Relaxed structures: Hg0.1875Zn0.8125Se/ZnS0.125Se0.75Te0.125 on ZnSe(001)

Each layer is strained to the substrate's lattice, and an alloy is one quasirandom cell.

A superlattice of the two layers (Hg4S3Se43Te2Zn44), relaxed in r2SCAN:
96
Lattice="7.9861 0 0 0 7.9861 0 0 0 34.648" pbc="T T T"
Zn 0.014 3.977 0.75
Zn 3.974 4.001 0.657
Zn 3.984 7.973 0.659
Hg 7.983 0.019 0.794
Se 5.95 3.992 2.128
Se 2.033 3.991 2.154
Se 2.161 0 2.272
Se 5.817 0 2.263
Zn 2.077 2.025 3.625
Zn 5.907 2.029 3.615
Zn 2.073 5.961 3.624
Zn 5.91 5.957 3.615
Se 7.983 2.001 4.888
Se 7.983 5.987 4.891
Se 3.995 2.011 5.172
Se 3.995 5.979 5.168
Hg 0.004 0.003 6.622
Zn 3.996 0.001 6.611
Hg 0.005 3.993 6.628
Zn 3.996 3.996 6.602
Se 2.121 0.002 8.2
Se 5.872 0.002 8.195
Se 2.135 3.996 8.173
Se 5.859 3.996 8.168
Zn 2.071 2.015 9.602
Zn 5.928 2.015 9.592
Zn 2.069 5.976 9.602
Zn 5.93 5.976 9.592
Se 0.002 2.121 10.903
Se 0.002 5.871 10.906
Se 4.005 2.003 11.114
Se 4.005 5.99 11.111
Zn 4.007 0.002 12.522
Hg 7.985 0.004 12.466
Zn 4.011 3.998 12.546
Zn 7.979 3.995 12.48
Se 1.983 3.996 13.929
Se 2.105 0 14.037
Se 6.013 3.996 13.969
Se 5.894 0.004 14.062
Zn 2.014 2.025 15.388
Zn 5.981 2.017 15.437
Zn 2.011 5.964 15.393
Zn 5.991 5.977 15.434
Se 0.023 1.984 16.817
Se 3.977 2.003 16.844
Se 0.025 6.001 16.823
Se 3.982 5.987 16.843
Zn 0.024 3.989 18.216
Zn 3.974 3.995 18.24
Zn 0.069 0.002 18.277
Zn 3.926 0.002 18.27
S 2.003 0.005 19.644
Se 5.985 0.003 19.627
Se 5.993 3.991 19.605
Se 1.997 3.994 19.662
Zn 1.999 1.933 21.011
Zn 5.987 2.014 21.029
Zn 5.966 5.973 21.02
Zn 2.018 6.061 21.003
Se 3.998 2.014 22.448
Se 7.982 2.009 22.432
Se 7.98 5.973 22.393
Se 3.997 5.98 22.467
Zn 7.898 7.961 23.78
Zn 4.082 0.019 23.85
Zn 0.006 4.015 23.868
Zn 3.991 3.983 23.929
Se 1.966 4.003 25.335
Se 6.021 3.994 25.335
Te 1.965 7.976 25.326
Se 6.023 7.975 25.326
Zn 6.138 1.98 26.758
Zn 1.829 2.081 26.827
Zn 5.999 5.993 26.781
Zn 1.974 5.905 26.869
Te 3.998 1.986 28.226
Se 4.002 5.998 28.234
S 7.966 1.988 28.253
Se 7.962 5.982 28.262
Zn 0.044 0.05 29.648
Zn 7.961 3.92 29.602
Zn 4.012 4.077 29.708
Zn 3.913 7.902 29.773
Se 1.975 3.993 31.038
Se 6.005 3.998 31.079
S 1.951 7.974 31.075
Se 6.007 7.977 31.079
Zn 2.007 1.947 32.413
Zn 1.965 6.027 32.421
Zn 5.968 1.998 32.482
Zn 6.009 5.985 32.498
Se 0.013 2.096 33.832
Se 3.969 1.985 33.892
Se 0.016 5.891 33.876
Se 3.969 5.995 33.868
